Relaxed structures: Cu2TeCl6

Sheets with different numbers of (0001) layers were taken from layered Cu2TeCl6, stacked as in the bulk. Indices refer to the conventional cell of the ordered crystal (R-3). Each sheet stands free in vacuum, and its atoms and in-plane lattice relaxed.

Cu2TeCl6 (R-3), relaxed in rev-vdW-DF2 (VASP):
{"group": "R-3", "cell": {"a": 6.437, "c": 17.952}, "sites": [["Cl", "18f", 0.0052, 0.657, 0.2497], ["Cu", "6c", 0, 0, 0.2536], ["Te", "3a", 0, 0, 0]]}

Cu2TeCl6 (R-3), relaxed in r2SCAN+D3(BJ) (VASP):
{"group": "R-3", "cell": {"a": 6.411, "c": 17.832}, "sites": [["Cl", "18f", 0.0026, 0.3459, 0.2499], ["Cu", "6c", 0, 0, 0.2535], ["Te", "3a", 0, 0, 0]]}

A sheet of Cu2TeCl6 (R-3), 1 layer, relaxed in HSE06+D3 (VASP):
9
Lattice="6.5475 0 0 -3.2737 5.6703 0 0 0 16.001" pbc="T T F"
Cl 2.076 0.005 6.504
Cl 5.505 1.795 6.504
Cl 2.24 3.87 6.504
Cu 0 3.78 6.669
Te 0 0 8.001
Cu 3.274 1.89 9.332
Cl 1.033 1.801 9.497
Cl -2.231 3.875 9.497
Cl 1.198 5.665 9.497

A sheet of Cu2TeCl6 (R-3), 1 layer, relaxed in rev-vdW-DF2 (VASP):
9
Lattice="6.4512 0 0 -3.2256 5.5869 0 0 0 16.001" pbc="T T F"
Cl 2.126 0.063 6.491
Cl 5.334 1.81 6.491
Cl 2.217 3.715 6.491
Cu 0 3.725 6.632
Te 0 0 8.001
Cu 3.226 1.862 9.37
Cl 1.009 1.872 9.51
Cl -2.108 3.777 9.51
Cl 1.1 5.524 9.51

A sheet of Cu2TeCl6 (R-3), 1 layer, relaxed in r2SCAN+D3(BJ) (VASP):
9
Lattice="6.438 0 0 -3.219 5.5755 0 0 0 16.001" pbc="T T F"
Cl 2.115 0.046 6.509
Cl 5.341 1.808 6.509
Cl 2.202 3.721 6.509
Cu 0 3.717 6.689
Te 0 0 8.001
Cu 3.219 1.858 9.312
Cl 1.017 1.854 9.492
Cl -2.122 3.767 9.492
Cl 1.104 5.529 9.492

A sheet of Cu2TeCl6 (R-3), 2 layers, relaxed in HSE06+D3 (VASP):
18
Lattice="6.5325 0 0 -3.2663 5.6574 0 0 0 21.9845" pbc="T T F"
Cl 2.074 0.012 6.418
Cl 5.485 1.79 6.418
Cl 2.24 3.855 6.418
Cu 0 3.772 6.591
Te 0 0 7.908
Cu 3.266 1.886 9.327
Cl 1.019 1.814 9.404
Cl -2.205 3.868 9.404
Cl 1.186 5.633 9.404
Cl 2.247 0.072 12.581
Cl 5.347 1.911 12.581
Cl 2.205 3.675 12.581
Cu 0 0 12.658
Te 3.266 1.886 14.076
Cu 0 3.772 15.394
Cl 4.314 0.096 15.567
Cl 1.192 1.874 15.567
Cl 4.293 3.688 15.567

A sheet of Cu2TeCl6 (R-3), 2 layers, relaxed in rev-vdW-DF2 (VASP):
18
Lattice="6.438 0 0 -3.219 5.5755 0 0 0 21.9845" pbc="T T F"
Cl 2.125 0.069 6.465
Cl 5.315 1.806 6.465
Cl 2.217 3.701 6.465
Cu 0 3.717 6.612
Te 0 0 7.968
Cu 3.219 1.858 9.428
Cl 0.995 1.881 9.483
Cl -2.087 3.774 9.483
Cl 1.093 5.496 9.483
Cl -1.093 1.938 12.501
Cl 2.087 3.66 12.501
Cl -0.995 5.553 12.501
Cu 0 0 12.557
Te 3.219 1.858 14.017
Cu 0 3.717 15.373
Cl 4.342 0.053 15.52
Cl 1.094 1.789 15.52
Cl 4.221 3.733 15.52

A sheet of Cu2TeCl6 (R-3), 2 layers, relaxed in r2SCAN+D3(BJ) (VASP):
18
Lattice="6.4241 0 0 -3.212 5.5634 0 0 0 21.9845" pbc="T T F"
Cl 2.111 0.05 6.502
Cl 5.325 1.803 6.502
Cl 2.2 3.71 6.502
Cu 0 3.709 6.701
Te 0 0 7.987
Cu 3.212 1.854 9.421
Cl 1.002 1.862 9.486
Cl -2.101 3.765 9.486
Cl 1.099 5.501 9.486
Cl -1.099 1.917 12.499
Cl 2.101 3.653 12.499
Cl -1.002 5.556 12.499
Cu 0 0 12.563
Te 3.212 1.854 13.998
Cu 0 3.709 15.284
Cl 4.311 0.051 15.483
Cl 1.101 1.804 15.483
Cl 4.224 3.708 15.483
